Relaxed structures from a DFT study of P at the coincidence interface of Ir(111) with Si-terminated 3C-SiC(111)

They can include metastable forms and reference structures, such as a clean host or a free molecule. Learned potentials proposed many of the starting structures, and made any amorphous part.

A periodic cell (C36Ir71PSi36), relaxed in r2SCAN with the first 30 atoms held:
144
Lattice="8.1561 4.7089 0 -8.1561 4.7089 0 0 0 23.4848" pbc="T T T"
Si -2.705 1.571 20.454
Si -0.006 3.128 20.454
Si -2.704 4.687 20.454
Si 2.733 4.686 20.454
Si -5.423 6.28 20.454
Si 0.014 6.28 20.454
Si -2.725 7.837 20.454
Si 2.712 7.837 20.454
Si 0.015 9.395 20.454
C -1.805 3.129 20.968
C 3.632 3.129 20.968
C 0.914 7.838 20.968
C 0.914 1.559 21.086
C -4.524 4.698 21.055
C 0.914 4.698 21.055
C 6.351 4.698 21.055
C -1.805 6.268 21.086
C 3.632 6.268 21.086
Ir -0.452 0.756 23.014
Ir -4.537 3.143 23.014
Ir 0.901 3.143 23.014
Ir -5.864 5.487 23.014
Ir -3.17 5.465 23.014
Ir -0.427 5.487 23.014
Ir 2.267 5.465 23.014
Ir 5.011 5.487 23.014
Ir -1.818 7.852 23.014
Ir -1.805 3.129 23.057
Ir 3.632 3.129 23.057
Ir 0.914 7.838 23.057
Ir -3.172 2.336 1.737
Ir -0.434 2.342 1.739
Ir 2.266 2.333 1.738
Ir -7.25 4.711 1.739
Ir -4.523 4.697 1.679
Ir -1.812 4.711 1.738
Ir 0.912 4.7 1.68
Ir 3.628 4.711 1.738
Ir 6.347 4.696 1.68
Ir -0.453 7.042 1.737
Ir 2.284 7.049 1.738
Ir -3.151 7.05 1.739
Ir -1.801 1.555 3.924
Ir -5.881 3.92 3.923
Ir -3.165 3.912 3.936
Ir -0.443 3.922 3.926
Ir 2.267 3.913 3.924
Ir 4.992 3.916 3.935
Ir -4.518 6.263 3.927
Ir 0.916 6.268 3.936
Ir -0.452 8.621 3.927
Ir 0.914 1.559 3.958
Ir -1.805 6.268 3.964
Ir 3.632 6.268 3.958
Ir -0.454 0.775 6.141
Ir -4.523 3.133 6.147
Ir 0.921 3.137 6.141
Ir -5.877 5.476 6.14
Ir 2.271 5.481 6.147
Ir 4.997 5.484 6.147
Ir -1.818 3.138 6.157
Ir 3.648 3.139 6.157
Ir -3.165 5.494 6.165
Ir -0.452 5.479 6.164
Ir -1.794 7.835 6.165
Ir 0.916 7.822 6.157
Ir -0.463 2.329 8.333
Ir 2.269 2.368 8.333
Ir -7.217 4.691 8.332
Ir -3.182 2.37 8.361
Ir -4.522 4.706 8.372
Ir -1.776 4.696 8.404
Ir 0.909 4.698 8.372
Ir 3.665 4.703 8.359
Ir 6.357 4.696 8.372
Ir -3.178 7.03 8.404
Ir 2.261 7.024 8.359
Ir -0.456 7.079 8.404
P 0.917 1.56 10.263
Ir 3.634 6.268 10.535
Ir -1.959 1.565 10.6
Ir -0.266 3.651 10.628
Ir -5.808 3.776 10.6
Ir 5.048 3.837 10.602
Ir -3.126 4.002 10.602
Ir 2.355 4.046 10.6
Ir -4.84 6.244 10.629
Ir -1.803 6.268 10.588
Ir 0.821 6.261 10.603
Ir -0.306 8.912 10.627
Si -2.641 1.559 12.908
Si -5.464 3.19 12.908
Si -0.017 3.172 12.946
Si 5.409 3.199 12.897
Si -2.753 4.632 12.897
Si 2.691 4.638 12.908
Si -5.38 6.269 12.946
Si 0.087 6.265 12.897
Si -0.017 9.365 12.945
C -1.805 6.268 13.411
C 3.633 6.268 13.44
C 0.914 1.56 13.492
C -1.807 3.13 13.607
C 3.635 3.131 13.607
C -4.523 4.698 13.614
C 0.915 4.699 13.614
C 6.351 4.699 13.614
C 0.914 7.835 13.607
Si 0.914 1.559 15.416
Si -1.805 6.268 15.399
Si 3.632 6.268 15.408
Si -1.808 3.128 15.463
Si 3.634 3.132 15.463
Si -4.524 4.696 15.469
Si 0.916 4.7 15.469
Si 6.349 4.7 15.469
Si 0.916 7.836 15.463
C -0.894 1.562 16.067
C -3.62 3.12 16.063
C 1.82 3.123 16.067
C -6.341 4.701 16.067
C -0.906 4.706 16.056
C 4.532 4.706 16.063
C -3.607 6.271 16.056
C 1.829 6.271 16.063
C -0.901 7.828 16.056
Si -0.895 1.561 17.948
Si -3.62 3.122 17.948
Si 1.82 3.124 17.948
Si -6.34 4.701 17.948
Si -0.904 4.704 17.944
Si 4.534 4.704 17.948
Si -3.61 6.27 17.944
Si 1.827 6.27 17.948
Si -0.901 7.831 17.944
C -5.42 3.129 18.561
C 0.017 3.131 18.558
C -2.717 4.706 18.558
C 2.721 4.707 18.561
C -5.433 6.259 18.558
C 0.004 6.26 18.558
C 5.44 6.259 18.561
C -2.702 7.839 18.558
C 0.001 9.415 18.558

A periodic cell (C36Ir71PSi36), relaxed in r2SCAN with the first 30 atoms held:
144
Lattice="8.1561 4.7089 0 -8.1561 4.7089 0 0 0 23.4848" pbc="T T T"
Si -2.705 1.571 20.454
Si -0.006 3.128 20.454
Si -2.704 4.687 20.454
Si 2.733 4.686 20.454
Si -5.423 6.28 20.454
Si 0.014 6.28 20.454
Si -2.725 7.837 20.454
Si 2.712 7.837 20.454
Si 0.015 9.395 20.454
C -1.805 3.129 20.968
C 3.632 3.129 20.968
C 0.914 7.838 20.968
C 0.914 1.559 21.086
C -4.524 4.698 21.055
C 0.914 4.698 21.055
C 6.351 4.698 21.055
C -1.805 6.268 21.086
C 3.632 6.268 21.086
Ir -0.452 0.756 23.014
Ir -4.537 3.143 23.014
Ir 0.901 3.143 23.014
Ir -5.864 5.487 23.014
Ir -3.17 5.465 23.014
Ir -0.427 5.487 23.014
Ir 2.267 5.465 23.014
Ir 5.011 5.487 23.014
Ir -1.818 7.852 23.014
Ir -1.805 3.129 23.057
Ir 3.632 3.129 23.057
Ir 0.914 7.838 23.057
Ir -3.179 2.344 1.744
Ir 2.259 2.345 1.743
Ir -0.441 2.355 1.746
Ir -7.258 4.722 1.74
Ir -4.531 4.707 1.676
Ir -1.818 4.722 1.741
Ir 0.905 4.709 1.676
Ir 3.62 4.723 1.741
Ir 6.343 4.708 1.676
Ir -3.161 7.063 1.743
Ir -0.459 7.058 1.746
Ir 2.276 7.062 1.742
Ir -1.816 1.585 3.933
Ir -5.894 3.943 3.926
Ir -3.18 3.937 3.938
Ir -0.456 3.942 3.934
Ir 2.251 3.937 3.927
Ir 4.974 3.937 3.941
Ir -4.536 6.29 3.934
Ir 0.902 6.298 3.947
Ir -0.464 8.651 3.935
Ir 0.902 1.583 3.967
Ir -1.819 6.291 3.96
Ir 3.62 6.293 3.963
Ir -0.47 0.806 6.147
Ir -3.194 5.527 6.145
Ir -0.466 5.508 6.148
Ir 2.264 5.521 6.137
Ir -4.535 3.163 6.158
Ir -1.821 3.155 6.191
Ir 0.905 3.16 6.16
Ir 3.612 3.165 6.189
Ir -5.902 5.502 6.155
Ir 4.985 5.512 6.152
Ir -1.809 7.863 6.154
Ir 0.9 7.868 6.188
Ir -3.206 2.393 8.387
Ir -0.445 2.365 8.407
Ir 2.24 2.377 8.383
Ir -7.245 4.75 8.383
Ir -4.547 4.748 8.379
Ir 0.908 4.733 8.357
Ir 6.35 4.728 8.358
Ir -1.821 4.756 8.367
Ir 3.632 4.76 8.364
Ir -3.211 7.093 8.375
Ir -0.473 7.117 8.386
Ir 2.241 7.082 8.381
P -0.492 4.08 10.266
Ir -1.976 1.534 10.595
Ir -5.866 3.891 10.598
Ir 4.98 3.932 10.617
Ir -3.054 4.014 10.614
Ir 2.367 4.014 10.577
Ir 0.74 6.222 10.616
Ir -4.68 6.285 10.605
Ir 3.567 6.348 10.56
Ir -1.898 6.418 10.57
Ir -0.388 8.788 10.598
Ir 0.587 2.072 10.894
Si -5.447 3.156 12.881
Si 5.424 3.166 12.886
Si -2.724 4.601 12.901
Si 2.721 4.593 12.879
Si -5.322 6.213 12.904
Si 0.092 6.226 12.907
Si 5.529 6.217 12.89
Si 0 9.292 12.9
Si 0.051 3.044 13.015
C -1.787 6.231 13.428
C 3.65 6.228 13.429
C 0.979 1.453 13.506
C -1.754 3.083 13.571
C 3.652 3.089 13.598
C -4.49 4.648 13.607
C 0.924 4.628 13.57
C 6.376 4.661 13.603
C 0.936 7.783 13.601
Si 0.945 1.51 15.444
Si -1.78 3.096 15.447
Si 0.929 4.66 15.449
Si -1.792 6.242 15.399
Si 3.648 6.236 15.393
Si 3.651 3.098 15.453
Si -4.502 4.663 15.461
Si 6.368 4.666 15.458
Si 0.931 7.801 15.456
C -3.596 3.087 16.046
C -0.889 4.676 16.046
C 1.842 6.232 16.046
C -0.872 1.531 16.057
C 1.835 3.09 16.058
C -6.317 4.66 16.07
C 4.548 4.676 16.053
C -3.594 6.242 16.054
C -0.885 7.801 16.055
Si -0.884 1.542 17.946
Si -3.605 3.103 17.939
Si 1.829 3.107 17.946
Si -0.893 4.685 17.939
Si 4.544 4.685 17.941
Si 1.835 6.247 17.939
Si -3.602 6.252 17.942
Si -0.891 7.814 17.942
Si -6.327 4.678 17.952
C 0.025 3.115 18.554
C -2.708 4.69 18.552
C 2.73 4.69 18.555
C -5.425 6.243 18.556
C 0.012 6.243 18.553
C 5.45 6.243 18.556
C -2.694 7.824 18.555
C 2.747 7.817 18.554
C 0.011 9.398 18.556

A periodic cell (C36Ir71PSi36), relaxed in r2SCAN with the first 30 atoms held:
144
Lattice="8.1561 4.7089 0 -8.1561 4.7089 0 0 0 23.4848" pbc="T T T"
Si -2.705 1.571 20.454
Si -0.006 3.128 20.454
Si -2.704 4.687 20.454
Si 2.733 4.686 20.454
Si -5.423 6.28 20.454
Si 0.014 6.28 20.454
Si -2.725 7.837 20.454
Si 2.712 7.837 20.454
Si 0.015 9.395 20.454
C -1.805 3.129 20.968
C 3.632 3.129 20.968
C 0.914 7.838 20.968
C 0.914 1.559 21.086
C -4.524 4.698 21.055
C 0.914 4.698 21.055
C 6.351 4.698 21.055
C -1.805 6.268 21.086
C 3.632 6.268 21.086
Ir -0.452 0.756 23.014
Ir -4.537 3.143 23.014
Ir 0.901 3.143 23.014
Ir -5.864 5.487 23.014
Ir -3.17 5.465 23.014
Ir -0.427 5.487 23.014
Ir 2.267 5.465 23.014
Ir 5.011 5.487 23.014
Ir -1.818 7.852 23.014
Ir -1.805 3.129 23.057
Ir 3.632 3.129 23.057
Ir 0.914 7.838 23.057
Ir -3.17 2.332 1.742
Ir -0.431 2.337 1.742
Ir -7.245 4.704 1.746
Ir -4.525 4.691 1.676
Ir -1.809 4.705 1.746
Ir 0.915 4.692 1.675
Ir 3.627 4.705 1.746
Ir 6.35 4.7 1.689
Ir -3.15 7.044 1.74
Ir -0.451 7.038 1.74
Ir 2.274 2.329 1.755
Ir 2.28 7.044 1.759
Ir -1.798 1.544 3.938
Ir -5.881 3.908 3.949
Ir -3.163 3.905 3.935
Ir -0.439 3.908 3.932
Ir 4.998 3.902 3.936
Ir -4.519 6.256 3.936
Ir 0.919 6.255 3.936
Ir -0.444 8.607 3.937
Ir 0.914 1.55 3.97
Ir 2.279 3.903 3.952
Ir -1.801 6.257 3.963
Ir 3.643 6.259 3.968
Ir -0.45 5.449 6.146
Ir -3.147 5.465 6.15
Ir -0.452 0.761 6.158
Ir -4.49 3.122 6.168
Ir -1.794 3.123 6.19
Ir 0.914 3.125 6.168
Ir 3.644 3.111 6.212
Ir -5.876 5.468 6.163
Ir 2.276 5.489 6.158
Ir 5.001 5.457 6.164
Ir -1.785 7.81 6.162
Ir 0.916 7.823 6.213
Ir -3.146 2.331 8.362
Ir -0.444 2.316 8.362
Ir 2.271 2.345 8.387
Ir -7.214 4.705 8.39
Ir -4.498 4.693 8.357
Ir 0.925 4.699 8.352
Ir 3.625 4.705 8.383
Ir 6.356 4.677 8.368
Ir -3.137 7.013 8.399
Ir -0.461 7 8.392
Ir 2.281 7.053 8.381
P -1.865 5.086 9.035
Ir -1.852 1.569 10.586
Ir 0.915 1.563 10.576
Ir -5.857 3.868 10.601
Ir -3.169 3.94 10.62
Ir -0.406 3.861 10.558
Ir 5.01 3.895 10.609
Ir 2.304 3.958 10.601
Ir -4.591 6.271 10.614
Ir 0.893 6.268 10.599
Ir 3.631 6.267 10.577
Ir -0.42 8.678 10.615
Ir -1.795 6.315 10.96
Si -2.643 1.587 12.876
Si -5.475 3.219 12.886
Si -0.043 3.221 12.875
Si 5.385 3.249 12.907
Si -2.77 4.657 12.897
Si 2.674 4.658 12.879
Si -5.364 6.291 12.888
Si 0.088 6.295 12.891
Si -0.042 9.365 12.885
C 0.902 1.584 13.407
C -1.817 6.308 13.423
C 3.624 6.291 13.411
C -1.813 3.158 13.587
C 3.616 3.155 13.596
C -4.536 4.723 13.602
C 0.901 4.72 13.591
C 6.344 4.734 13.601
C 0.907 7.864 13.593
Si 0.906 1.578 15.39
Si -1.812 3.148 15.445
Si 0.906 4.717 15.45
Si -1.812 6.292 15.398
Si 3.626 6.285 15.39
Si 0.908 7.856 15.449
Si 3.623 3.149 15.451
Si -4.532 4.715 15.456
Si 6.344 4.722 15.456
C -0.896 1.582 16.049
C -3.626 3.136 16.047
C 1.809 3.137 16.047
C -6.35 4.722 16.048
C -0.913 4.725 16.044
C 4.526 4.722 16.05
C -3.615 6.288 16.046
C 1.822 6.286 16.046
C -0.908 7.849 16.047
Si -0.896 1.572 17.939
Si -3.623 3.132 17.938
Si 1.814 3.133 17.938
Si -6.345 4.713 17.938
Si -0.908 4.715 17.938
Si 4.53 4.714 17.939
Si -3.615 6.28 17.939
Si 1.823 6.279 17.938
Si -0.905 7.842 17.939
C -0.002 0.006 18.552
C -5.424 3.139 18.552
C 0.013 3.14 18.552
C -2.721 4.715 18.552
C 2.717 4.714 18.553
C -5.437 6.268 18.552
C 0.001 6.269 18.552
C 5.438 6.268 18.553
C -2.706 7.848 18.553

A periodic cell (C36Ir71PSi36), relaxed in r2SCAN with the first 30 atoms held:
144
Lattice="8.1561 4.7089 0 -8.1561 4.7089 0 0 0 23.4848" pbc="T T T"
Si -2.705 1.571 20.454
Si -0.006 3.128 20.454
Si -2.704 4.687 20.454
Si 2.733 4.686 20.454
Si -5.423 6.28 20.454
Si 0.014 6.28 20.454
Si -2.725 7.837 20.454
Si 2.712 7.837 20.454
Si 0.015 9.395 20.454
C -1.805 3.129 20.968
C 3.632 3.129 20.968
C 0.914 7.838 20.968
C 0.914 1.559 21.086
C -4.524 4.698 21.055
C 0.914 4.698 21.055
C 6.351 4.698 21.055
C -1.805 6.268 21.086
C 3.632 6.268 21.086
Ir -0.452 0.756 23.014
Ir -4.537 3.143 23.014
Ir 0.901 3.143 23.014
Ir -5.864 5.487 23.014
Ir -3.17 5.465 23.014
Ir -0.427 5.487 23.014
Ir 2.267 5.465 23.014
Ir 5.011 5.487 23.014
Ir -1.818 7.852 23.014
Ir -1.805 3.129 23.057
Ir 3.632 3.129 23.057
Ir 0.914 7.838 23.057
Ir -0.434 2.341 1.739
Ir 2.268 2.332 1.738
Ir -4.525 4.697 1.675
Ir -1.814 4.71 1.739
Ir 0.913 4.697 1.678
Ir 3.628 4.71 1.738
Ir 6.35 4.698 1.675
Ir -0.452 7.044 1.737
Ir 2.287 7.052 1.738
Ir -3.175 2.333 1.752
Ir -7.248 4.716 1.753
Ir -3.148 7.048 1.753
Ir -1.795 1.557 3.934
Ir -5.876 3.914 3.935
Ir -3.165 3.919 3.938
Ir -0.442 3.919 3.93
Ir 2.272 3.914 3.931
Ir 4.995 3.923 3.936
Ir -4.524 6.265 3.937
Ir 0.919 6.266 3.929
Ir -0.45 8.619 3.934
Ir 0.915 1.559 3.961
Ir -1.804 6.269 3.96
Ir 3.634 6.269 3.959
Ir 0.928 3.14 6.146
Ir -0.436 5.473 6.134
Ir 2.265 5.484 6.139
Ir -0.445 0.777 6.155
Ir -4.509 3.13 6.16
Ir -1.787 3.14 6.197
Ir 3.623 3.135 6.196
Ir -5.885 5.476 6.158
Ir -3.164 5.495 6.16
Ir 4.996 5.486 6.152
Ir -1.799 7.84 6.155
Ir 0.921 7.823 6.194
Ir -0.432 2.331 8.354
Ir -3.173 2.359 8.374
Ir 2.242 2.37 8.359
Ir -7.233 4.704 8.37
Ir -4.519 4.705 8.376
Ir -1.735 4.719 8.368
Ir 3.652 4.71 8.357
Ir 6.35 4.705 8.37
Ir -3.158 7.049 8.376
Ir 2.26 6.986 8.361
Ir -0.452 7.059 8.361
P 0.831 4.817 8.978
Ir -1.878 1.565 10.601
Ir 0.916 1.583 10.554
Ir -5.857 3.882 10.601
Ir 2.323 3.949 10.62
Ir 5.026 3.87 10.599
Ir -3.144 3.971 10.6
Ir -4.576 6.276 10.598
Ir -1.806 6.273 10.575
Ir 3.619 6.271 10.56
Ir -0.421 8.699 10.604
Ir -0.478 3.844 10.669
Ir 0.863 6.365 10.7
Si -2.637 1.557 12.891
Si -5.472 3.195 12.888
Si -0.019 3.188 12.922
Si 5.403 3.196 12.89
Si -2.755 4.629 12.89
Si 2.679 4.643 12.9
Si 0.065 6.249 12.937
Si -5.356 6.263 12.886
Si -0.035 9.339 12.894
C 0.915 1.55 13.428
C -1.818 6.265 13.43
C 3.631 6.271 13.421
C -1.807 3.126 13.6
C 3.627 3.129 13.591
C -4.527 4.696 13.6
C 0.913 4.692 13.623
C 6.347 4.697 13.6
C 0.908 7.835 13.602
Si 0.914 1.554 15.4
Si -1.813 6.267 15.403
Si 3.631 6.268 15.397
Si -1.807 3.127 15.456
Si 3.629 3.128 15.451
Si -4.526 4.696 15.456
Si 0.914 4.695 15.472
Si 6.348 4.697 15.456
Si 0.912 7.836 15.459
C -0.892 1.559 16.052
C -3.622 3.12 16.053
C 1.817 3.116 16.057
C -6.343 4.701 16.055
C -0.908 4.704 16.056
C 4.53 4.703 16.051
C -3.614 6.269 16.053
C 1.828 6.269 16.056
C -0.904 7.827 16.053
Si -0.894 1.559 17.941
Si -3.621 3.122 17.942
Si 1.818 3.12 17.944
Si -6.341 4.701 17.943
Si -0.906 4.702 17.943
Si 4.533 4.702 17.94
Si -3.614 6.269 17.942
Si 1.826 6.269 17.943
Si -0.902 7.831 17.942
C 0.015 3.129 18.555
C -2.719 4.705 18.555
C 2.719 4.705 18.555
C -5.434 6.258 18.557
C 0.003 6.259 18.556
C 5.44 6.258 18.554
C -2.704 7.838 18.555
C 2.735 7.838 18.556
C 0 9.414 18.555

A periodic cell (C36Ir72PSi36), relaxed in r2SCAN with the first 30 atoms held:
145
Lattice="8.1561 4.7089 0 -8.1561 4.7089 0 0 0 23.4848" pbc="T T T"
Si -2.705 1.571 20.454
Si -0.006 3.128 20.454
Si -2.704 4.687 20.454
Si 2.733 4.686 20.454
Si -5.423 6.28 20.454
Si 0.014 6.28 20.454
Si -2.725 7.837 20.454
Si 2.712 7.837 20.454
Si 0.015 9.395 20.454
C -1.805 3.129 20.968
C 3.632 3.129 20.968
C 0.914 7.838 20.968
C 0.914 1.559 21.086
C -4.524 4.698 21.055
C 0.914 4.698 21.055
C 6.351 4.698 21.055
C -1.805 6.268 21.086
C 3.632 6.268 21.086
Ir -0.452 0.756 23.014
Ir -4.537 3.143 23.014
Ir 0.901 3.143 23.014
Ir -5.864 5.487 23.014
Ir -3.17 5.465 23.014
Ir -0.427 5.487 23.014
Ir 2.267 5.465 23.014
Ir 5.011 5.487 23.014
Ir -1.818 7.852 23.014
Ir -1.805 3.129 23.057
Ir 3.632 3.129 23.057
Ir 0.914 7.838 23.057
Ir -3.17 2.335 1.728
Ir -0.435 2.342 1.73
Ir 2.263 2.337 1.722
Ir -7.251 4.712 1.724
Ir -4.525 4.698 1.665
Ir -1.811 4.71 1.729
Ir 0.913 4.698 1.665
Ir 3.629 4.713 1.723
Ir 6.349 4.697 1.665
Ir -3.153 7.047 1.723
Ir -0.453 7.042 1.723
Ir 2.286 7.052 1.724
Ir -1.804 1.553 3.905
Ir 0.923 1.555 3.937
Ir -5.886 3.919 3.904
Ir -3.171 3.918 3.904
Ir -0.438 3.92 3.903
Ir 2.276 3.917 3.903
Ir 4.993 3.911 3.902
Ir -4.528 6.271 3.903
Ir -1.806 6.279 3.937
Ir 0.919 6.27 3.905
Ir 3.624 6.263 3.937
Ir -0.447 8.619 3.905
Ir -0.461 0.76 6.096
Ir -1.802 3.132 6.111
Ir -4.528 3.152 6.095
Ir 0.934 3.151 6.103
Ir -5.888 5.479 6.124
Ir -3.191 5.492 6.104
Ir -0.423 5.479 6.096
Ir 2.271 5.494 6.125
Ir 5.001 5.459 6.103
Ir -1.794 7.837 6.124
Ir 3.633 3.131 6.155
Ir 0.915 7.84 6.154
Ir -3.298 2.275 8.228
Ir -0.314 2.264 8.23
Ir -1.798 4.854 8.23
Ir -4.538 4.712 8.331
Ir 0.932 4.709 8.332
Ir 6.351 4.681 8.33
Ir 2.284 2.367 8.358
Ir -7.233 4.678 8.357
Ir 3.647 4.684 8.357
Ir -3.184 7.053 8.357
Ir -0.428 7.073 8.358
Ir 2.253 7.058 8.357
P -1.804 3.13 9.637
Ir 0.91 1.574 10.535
Ir -1.813 6.26 10.534
Ir 3.651 6.269 10.533
Ir 5.014 3.845 10.616
Ir -5.875 3.86 10.612
Ir 2.322 3.971 10.615
Ir -4.592 6.287 10.615
Ir 0.865 6.29 10.612
Ir -0.401 8.658 10.612
Ir -1.829 1.371 10.935
Ir -3.314 4.033 10.933
Ir -0.269 3.986 10.935
Si -5.459 3.204 12.92
Si 5.406 3.198 12.925
Si 2.687 4.632 12.924
Si -5.351 6.268 12.924
Si 0.087 6.257 12.92
Si -0.042 9.346 12.921
Si -2.674 1.579 13.066
Si -0.027 3.152 13.066
Si -2.713 4.657 13.066
C 0.922 1.538 13.491
C -1.79 6.287 13.491
C 3.609 6.273 13.491
C 3.632 3.13 13.622
C 0.914 7.838 13.617
C -1.805 3.129 13.73
C -4.531 4.71 13.663
C 0.927 4.699 13.663
C 6.345 4.687 13.663
Si 0.921 1.546 15.445
Si -1.796 6.281 15.445
Si 3.617 6.269 15.445
Si 3.632 3.129 15.478
Si -4.531 4.701 15.509
Si 0.919 4.704 15.509
Si 6.353 4.691 15.509
Si 0.914 7.838 15.475
Si -1.805 3.129 15.556
C -0.886 1.553 16.1
C -3.629 3.121 16.101
C 1.82 3.117 16.081
C -6.344 4.697 16.092
C -0.9 4.713 16.1
C 4.528 4.705 16.081
C -3.607 6.274 16.081
C 1.823 6.276 16.092
C -0.893 7.832 16.092
Si -0.89 1.556 17.972
Si -3.624 3.123 17.972
Si 1.82 3.122 17.96
Si -6.342 4.7 17.967
Si -0.9 4.708 17.972
Si 4.532 4.702 17.96
Si -3.611 6.272 17.96
Si 1.823 6.272 17.967
Si -0.897 7.833 17.967
C 0.018 3.13 18.569
C -2.718 4.708 18.569
C 2.719 4.706 18.566
C -5.433 6.258 18.566
C 0.004 6.262 18.574
C 5.44 6.258 18.569
C -2.701 7.84 18.566
C 2.733 7.839 18.574
C 0.003 9.413 18.574

A periodic cell (C36Ir72PSi36), relaxed in r2SCAN with the first 30 atoms held:
145
Lattice="8.1561 4.7089 0 -8.1561 4.7089 0 0 0 23.4848" pbc="T T T"
Si -2.705 1.571 20.454
Si -0.006 3.128 20.454
Si -2.704 4.687 20.454
Si 2.733 4.686 20.454
Si -5.423 6.28 20.454
Si 0.014 6.28 20.454
Si -2.725 7.837 20.454
Si 2.712 7.837 20.454
Si 0.015 9.395 20.454
C -1.805 3.129 20.968
C 3.632 3.129 20.968
C 0.914 7.838 20.968
C 0.914 1.559 21.086
C -4.524 4.698 21.055
C 0.914 4.698 21.055
C 6.351 4.698 21.055
C -1.805 6.268 21.086
C 3.632 6.268 21.086
Ir -0.452 0.756 23.014
Ir -4.537 3.143 23.014
Ir 0.901 3.143 23.014
Ir -5.864 5.487 23.014
Ir -3.17 5.465 23.014
Ir -0.427 5.487 23.014
Ir 2.267 5.465 23.014
Ir 5.011 5.487 23.014
Ir -1.818 7.852 23.014
Ir -1.805 3.129 23.057
Ir 3.632 3.129 23.057
Ir 0.914 7.838 23.057
Ir -3.172 2.341 1.725
Ir -0.431 2.344 1.729
Ir 2.265 2.339 1.728
Ir -7.247 4.713 1.725
Ir -4.525 4.701 1.668
Ir -1.811 4.714 1.729
Ir 0.913 4.702 1.668
Ir 3.628 4.714 1.728
Ir 6.351 4.698 1.667
Ir -0.45 7.041 1.725
Ir 2.284 7.047 1.726
Ir -3.151 7.054 1.728
Ir -1.808 1.563 3.902
Ir 0.918 1.56 3.934
Ir -5.879 3.921 3.906
Ir -3.177 3.924 3.905
Ir -0.441 3.929 3.903
Ir 2.275 3.927 3.904
Ir 5.001 3.926 3.909
Ir -4.515 6.272 3.907
Ir -1.801 6.277 3.944
Ir 0.918 6.287 3.928
Ir 3.629 6.276 3.946
Ir -0.448 8.627 3.904
Ir -0.443 0.772 6.087
Ir -4.521 3.144 6.129
Ir 0.927 3.14 6.095
Ir -1.835 3.183 6.087
Ir 3.663 3.176 6.109
Ir -5.884 5.48 6.111
Ir -3.169 5.506 6.133
Ir -0.44 5.485 6.138
Ir 2.268 5.497 6.14
Ir 5.003 5.493 6.128
Ir -1.786 7.846 6.128
Ir 0.92 7.848 6.168
Ir -0.607 2.276 8.186
Ir 2.424 2.289 8.237
Ir -7.237 4.712 8.349
Ir -1.81 4.714 8.334
Ir 3.671 4.731 8.341
Ir 0.917 4.757 8.327
Ir -3.183 2.372 8.352
Ir -4.525 4.688 8.371
Ir 6.369 4.68 8.366
Ir -3.139 7.069 8.35
Ir -0.449 7.066 8.366
Ir 2.286 7.059 8.372
P 0.859 2.712 9.708
Ir -1.799 6.3 10.538
Ir 3.659 6.314 10.527
Ir -1.865 1.577 10.607
Ir -5.853 3.877 10.62
Ir 5.039 3.877 10.616
Ir -3.128 3.977 10.615
Ir -4.527 6.283 10.575
Ir 0.874 6.31 10.61
Ir -0.408 8.675 10.578
Ir 2.408 4.04 10.721
Ir -0.52 3.99 10.88
Ir 0.975 1.441 11.437
Si -2.633 1.544 12.907
Si -5.47 3.179 12.907
Si 5.405 3.177 12.905
Si -2.744 4.61 12.919
Si 0.085 6.228 12.902
Si 2.696 4.631 12.981
Si -5.321 6.254 12.995
Si -0.06 9.284 12.997
Si -0.05 3.198 13.077
C -1.806 6.249 13.446
C 3.636 6.261 13.463
C 0.905 1.549 13.622
C 3.647 3.118 13.647
C -4.518 4.674 13.632
C 6.333 4.678 13.633
C 0.914 7.804 13.626
C -1.834 3.105 13.668
C 0.929 4.697 13.679
Si -1.805 6.256 15.416
Si 3.635 6.263 15.427
Si 0.916 1.539 15.484
Si -1.818 3.113 15.51
Si 3.637 3.116 15.497
Si -4.523 4.682 15.491
Si 0.919 4.694 15.519
Si 6.346 4.687 15.49
Si 0.915 7.82 15.484
C -0.898 1.547 16.097
C -3.627 3.11 16.092
C 1.822 3.111 16.099
C -6.338 4.682 16.092
C -0.908 4.694 16.083
C 4.531 4.697 16.08
C -3.607 6.256 16.077
C 1.833 6.265 16.089
C -0.902 7.817 16.071
Si -0.898 1.552 17.969
Si -3.623 3.117 17.967
Si 1.821 3.118 17.97
Si -6.338 4.69 17.967
Si -0.905 4.698 17.961
Si 4.533 4.698 17.96
Si -3.611 6.261 17.958
Si 1.828 6.266 17.965
Si -0.901 7.825 17.955
C 0.016 3.125 18.568
C -2.718 4.7 18.568
C 2.721 4.702 18.57
C -5.433 6.251 18.568
C 0.004 6.255 18.565
C 5.438 6.253 18.571
C -2.702 7.833 18.563
C 2.736 7.832 18.574
C 0.001 9.407 18.567
